Relaxed crystal structures

Na2MgI2Br2 (Cmmm), relaxed in r2SCAN+rVV10:
{"group": "Cmmm", "cell": {"a": 8.277, "b": 12.475, "c": 4.146}, "sites": [["Na", "4e", 0.25, 0.25, 0], ["Mg", "2c", 0.5, 0, 0.5], ["I", "4g", 0.25, 0, 0], ["Br", "4j", 0, 0.2821, 0.5]]}

Mg2SnO4 (P4122), relaxed in r2SCAN+rVV10:
{"group": "P4_122", "cell": {"a": 6.098, "c": 8.613}, "sites": [["Mg", "4a", 0, 0.2325, 0], ["Sn", "4b", 0.5, 0.234, 0], ["Mg", "4c", 0.2511, 0.2511, 0.375], ["O", "8d", 0.9874, 0.7471, 0.258], ["O", "8d", 0.5219, 0.2549, 0.2408]]}

Li2Mg10N3F13 (I4/mmm), relaxed in r2SCAN+rVV10:
{"group": "I4/mmm", "cell": {"a": 8.393, "c": 8.252}, "sites": [["N", "2a", 0, 0, 0], ["F", "2b", 0, 0, 0.5], ["N", "4c", 0, 0.5, 0], ["Li", "4e", 0, 0, 0.2322], ["Mg", "4d", 0, 0.5, 0.25], ["Mg", "8i", 0.2439, 0, 0], ["Mg", "8j", 0.2396, 0.5, 0], ["F", "8h", 0.2609, 0.2609, 0], ["F", "16n", 0, 0.2483, 0.2579]]}

K17SrMg9OF35 (I4mm), relaxed in r2SCAN+rVV10:
{"group": "I4mm", "cell": {"a": 11.812, "c": 13.02}, "sites": [["Mg", "2a", 0, 0, 0.012], ["Mg", "8d", 0.3336, 0, -0.0061], ["Mg", "8c", 0.3331, 0.3331, -0.0034], ["F", "8d", 0.1684, 0, 0.9943], ["F", "4b", 0, 0.5, -0.0079], ["F", "16e", 0.1676, 0.3347, -0.0077], ["F", "8d", 0.1628, 0, 0.4945], ["O", "2a", 0, 0, 0.1652], ["F", "8d", 0.3373, 0, 0.1465], ["F", "8c", 0.3336, 0.3336, 0.1485], ["F", "2a", 0, 0, 0.8467], ["F", "8d", 0.3334, 0, 0.8405], ["F", "8c", 0.3431, 0.3431, 0.8431], ["Sr", "2a", 0, 0, 0.3417], ["K", "8d", 0.3346, 0, 0.3451], ["K", "8c", 0.3367, 0.3367, 0.3487], ["K", "2a", 0, 0, 0.6472], ["K", "8d", 0.334, 0, 0.6418], ["K", "8c", 0.3362, 0.3362, 0.6426]]}

Rb17BaMg9OF35 (I4mm), relaxed in r2SCAN+rVV10:
{"group": "I4mm", "cell": {"a": 12.1, "c": 13.631}, "sites": [["Mg", "2a", 0, 0, 0.017], ["Mg", "8d", 0.3337, 0, 0.9996], ["Mg", "8c", 0.3331, 0.3331, 0.0005], ["F", "8d", 0.1691, 0, 1.0008], ["F", "4b", 0, 0.5, 0.998], ["F", "16e", 0.1677, 0.3348, 0.9981], ["F", "8d", 0.1637, 0, 0.4975], ["O", "2a", 0, 0, 0.1653], ["F", "8d", 0.337, 0, 0.1449], ["F", "8c", 0.3351, 0.3351, 0.1453], ["F", "2a", 0, 0, 0.8613], ["F", "8d", 0.3334, 0, 0.8535], ["F", "8c", 0.3388, 0.3388, 0.8541], ["Ba", "2a", 0, 0, 0.3433], ["Rb", "8d", 0.3353, 0, 0.3486], ["Rb", "8c", 0.3356, 0.3356, 0.3524], ["Rb", "2a", 0, 0, 0.653], ["Rb", "8d", 0.3329, 0, 0.6485], ["Rb", "8c", 0.3336, 0.3336, 0.6482]]}

K16Sr2Mg9NF35 (Imm2), relaxed in r2SCAN+rVV10:
{"group": "Imm2", "cell": {"a": 11.899, "b": 11.816, "c": 13.016}, "sites": [["N", "2a", 0, 0, 0.0196], ["Mg", "4c", 0.1644, 0, -0.0014], ["Mg", "2b", 0, 0.5, 0.4998], ["Mg", "8e", 0.1678, 0.3336, 0.0008], ["Mg", "4d", 0, 0.1653, 0.4975], ["F", "4c", 0.3349, 0, 1.0018], ["F", "4d", 0, 0.324, 0.0034], ["F", "8e", 0.3341, 0.3379, 0.0003], ["F", "8e", 0.1779, 0.1701, 0.0049], ["F", "4c", 0.3382, 0, 0.5062], ["F", "4d", 0, 0.3313, 0.4976], ["F", "2a", 0, 0, 0.4961], ["F", "4c", 0.1788, 0, 0.1658], ["F", "4c", 0.1802, 0, 0.8424], ["F", "2b", 0, 0.5, 0.6532], ["F", "2b", 0, 0.5, 0.3473], ["F", "8e", 0.1588, 0.3252, 0.1542], ["F", "8e", 0.1647, 0.3354, 0.8496], ["F", "4d", 0, 0.1639, 0.651], ["F", "4d", 0, 0.163, 0.3388], ["K", "4c", 0.1714, 0, 0.3569], ["K", "4c", 0.1651, 0, 0.6479], ["K", "2b", 0, 0.5, 0.853], ["K", "2b", 0, 0.5, 0.1511], ["K", "8e", 0.1668, 0.3341, 0.3537], ["K", "8e", 0.1626, 0.3346, 0.6494], ["K", "4d", 0, 0.1575, 0.8545], ["Sr", "4d", 0, 0.1559, 0.1341]]}

Li2Mg22N7F25 (P4/mmm), relaxed in r2SCAN+rVV10:
{"group": "P4/mmm", "cell": {"a": 8.387, "c": 8.34}, "sites": [["N", "1a", 0, 0, 0], ["F", "1b", 0, 0, 0.5], ["N", "2f", 0, 0.5, 0], ["N", "2e", 0, 0.5, 0.5], ["N", "1c", 0.5, 0.5, 0], ["N", "1d", 0.5, 0.5, 0.5], ["Li", "2g", 0, 0, 0.2297], ["Mg", "4i", 0, 0.5, 0.2485], ["Mg", "2h", 0.5, 0.5, 0.2487], ["Mg", "4l", 0.2436, 0, 0], ["Mg", "4m", 0.2598, 0, 0.5], ["Mg", "4n", 0.2494, 0.5, 0], ["Mg", "4o", 0.2496, 0.5, 0.5], ["F", "4j", 0.2517, 0.2517, 0], ["F", "4k", 0.2413, 0.2413, 0.5], ["F", "8s", 0.2491, 0, 0.2611], ["F", "8t", 0.2508, 0.5, 0.2525]]}

NaMg23ON7F24 (P4mm), relaxed in r2SCAN+rVV10:
{"group": "P4mm", "cell": {"a": 8.385, "c": 8.432}, "sites": [["N", "1a", 0, 0, 0.99], ["O", "1a", 0, 0, 0.5159], ["N", "2c", 0.5, 0, 0.0001], ["N", "2c", 0.5, 0, 0.503], ["N", "1b", 0.5, 0.5, 0.0013], ["N", "1b", 0.5, 0.5, 0.5017], ["Na", "1a", 0, 0, 0.2534], ["Mg", "1a", 0, 0, 0.7546], ["Mg", "2c", 0.5, 0, 0.2513], ["Mg", "2c", 0.5, 0, 0.752], ["Mg", "1b", 0.5, 0.5, 0.2509], ["Mg", "1b", 0.5, 0.5, 0.7522], ["Mg", "4e", 0.2474, 0, 1.0058], ["Mg", "4e", 0.254, 0, 0.4994], ["Mg", "4f", 0.2497, 0.5, 0.0017], ["Mg", "4f", 0.2494, 0.5, 0.5014], ["F", "4d", 0.2505, 0.2505, 0.0031], ["F", "4d", 0.2446, 0.2446, 0.5], ["F", "4e", 0.2599, 0, 0.2573], ["F", "4e", 0.2484, 0, 0.7432], ["F", "4f", 0.2511, 0.5, 0.2528], ["F", "4f", 0.2506, 0.5, 0.7502]]}

K17Mg9CdOF35 (I4mm), relaxed in r2SCAN+rVV10:
{"group": "I4mm", "cell": {"a": 11.783, "c": 13.003}, "sites": [["Mg", "2a", 0, 0, 0.01], ["Mg", "8d", 0.3336, 0, 0.9932], ["Mg", "8c", 0.335, 0.335, 0.9975], ["F", "8d", 0.1676, 0, 0.996], ["F", "4b", 0, 0.5, 0.9916], ["F", "16e", 0.1683, 0.334, 0.9902], ["F", "8d", 0.165, 0, 0.5019], ["O", "2a", 0, 0, 0.1652], ["F", "8d", 0.3367, 0, 0.1461], ["F", "8c", 0.3304, 0.3304, 0.1504], ["F", "2a", 0, 0, 0.8476], ["F", "8d", 0.3322, 0, 0.8401], ["F", "8c", 0.3519, 0.3519, 0.8442], ["Cd", "2a", 0, 0, 0.3243], ["K", "8d", 0.3314, 0, 0.3455], ["K", "8c", 0.3369, 0.3369, 0.3489], ["K", "2a", 0, 0, 0.6469], ["K", "8d", 0.3345, 0, 0.6419], ["K", "8c", 0.3352, 0.3352, 0.6437]]}

Li2Mg22N7F25 (P4/mmm), relaxed in r2SCAN:
{"group": "P4/mmm", "cell": {"a": 8.411, "c": 8.362}, "sites": [["N", "1a", 0, 0, 0], ["F", "1b", 0, 0, 0.5], ["N", "2f", 0, 0.5, 0], ["N", "2e", 0, 0.5, 0.5], ["N", "1c", 0.5, 0.5, 0], ["N", "1d", 0.5, 0.5, 0.5], ["Li", "2g", 0, 0, 0.2294], ["Mg", "4i", 0, 0.5, 0.2485], ["Mg", "2h", 0.5, 0.5, 0.2487], ["Mg", "4l", 0.2436, 0, 0], ["Mg", "4m", 0.2602, 0, 0.5], ["Mg", "4n", 0.2494, 0.5, 0], ["Mg", "4o", 0.2496, 0.5, 0.5], ["F", "4j", 0.2516, 0.2516, 0], ["F", "4k", 0.2411, 0.2411, 0.5], ["F", "8s", 0.2496, 0, 0.2612], ["F", "8t", 0.2508, 0.5, 0.2525]]}

Li2Mg22N7F25 (Amm2), relaxed in r2SCAN+rVV10:
{"group": "Amm2", "cell": {"a": 8.368, "b": 11.845, "c": 11.849}, "sites": [["F", "2a", 0, 0, 0.99], ["N", "4d", 0, 0.2505, 0.2474], ["N", "2a", 0, 0, 0.4978], ["N", "2b", 0.5, 0, -0.0026], ["N", "4e", 0.5, 0.2502, 0.2475], ["N", "2b", 0.5, 0, 0.4978], ["Li", "4d", 0, 0.1284, 0.1369], ["Mg", "4d", 0, 0.1336, 0.8684], ["Mg", "4d", 0, 0.1223, 0.3673], ["Mg", "4d", 0, 0.1315, 0.6182], ["Mg", "4e", 0.5, 0.1251, 0.1227], ["Mg", "4e", 0.5, 0.1253, 0.8723], ["Mg", "4e", 0.5, 0.1249, 0.3728], ["Mg", "4e", 0.5, 0.1248, 0.6225], ["Mg", "4c", 0.2588, 0, 0.0028], ["Mg", "8f", 0.2466, 0.2449, 0.2423], ["Mg", "4c", 0.2493, 0, 0.4977], ["F", "2a", 0, 0, 0.245], ["F", "2a", 0, 0, 0.7606], ["F", "4d", 0, 0.245, 0.9948], ["F", "2b", 0.5, 0, 0.247], ["F", "2b", 0.5, 0, 0.7486], ["F", "4e", 0.5, 0.2492, -0.0027], ["F", "8f", 0.2484, 0.1206, 0.1194], ["F", "8f", 0.2415, 0.1191, 0.8802], ["F", "8f", 0.2513, 0.1246, 0.3715], ["F", "8f", 0.2509, 0.1261, 0.6219]]}

Li2Mg22N7F25 (Pmm2), relaxed in r2SCAN+rVV10:
{"group": "Pmm2", "cell": {"a": 8.417, "b": 8.379, "c": 8.368}, "sites": [["N", "1a", 0, 0, 0.9985], ["F", "1a", 0, 0, 0.503], ["N", "1b", 0, 0.5, -0.0017], ["N", "1b", 0, 0.5, 0.4983], ["N", "1c", 0.5, 0, 0.0027], ["N", "1c", 0.5, 0, 0.4941], ["N", "1d", 0.5, 0.5, -0.002], ["N", "1d", 0.5, 0.5, 0.4982], ["Li", "1a", 0, 0, 0.2286], ["Mg", "1a", 0, 0, 0.7634], ["Mg", "1b", 0, 0.5, 0.2472], ["Mg", "1b", 0, 0.5, 0.7498], ["Mg", "1c", 0.5, 0, 0.2476], ["Li", "1c", 0.5, 0, 0.7506], ["Mg", "1d", 0.5, 0.5, 0.2469], ["Mg", "1d", 0.5, 0.5, 0.7492], ["Mg", "2e", 0.2505, 0, 0.0029], ["Mg", "2e", 0.2661, 0, 0.4983], ["Mg", "2f", 0.2511, 0.5, -0.002], ["Mg", "2f", 0.2513, 0.5, 0.4981], ["Mg", "2g", 0, 0.2465, 0.0091], ["Mg", "2g", 0, 0.2613, 0.4932], ["Mg", "2h", 0.5, 0.2467, 0.9916], ["Mg", "2h", 0.5, 0.2473, 0.5038], ["F", "4i", 0.248, 0.2509, -0.0017], ["F", "4i", 0.2383, 0.2413, 0.4975], ["F", "2e", 0.2412, 0, 0.2599], ["F", "2e", 0.2303, 0, 0.7321], ["F", "2f", 0.2483, 0.5, 0.2503], ["F", "2f", 0.2473, 0.5, 0.7459], ["F", "2g", 0, 0.2489, 0.257], ["F", "2g", 0, 0.242, 0.7333], ["F", "2h", 0.5, 0.253, 0.2511], ["F", "2h", 0.5, 0.2568, 0.7461]]}
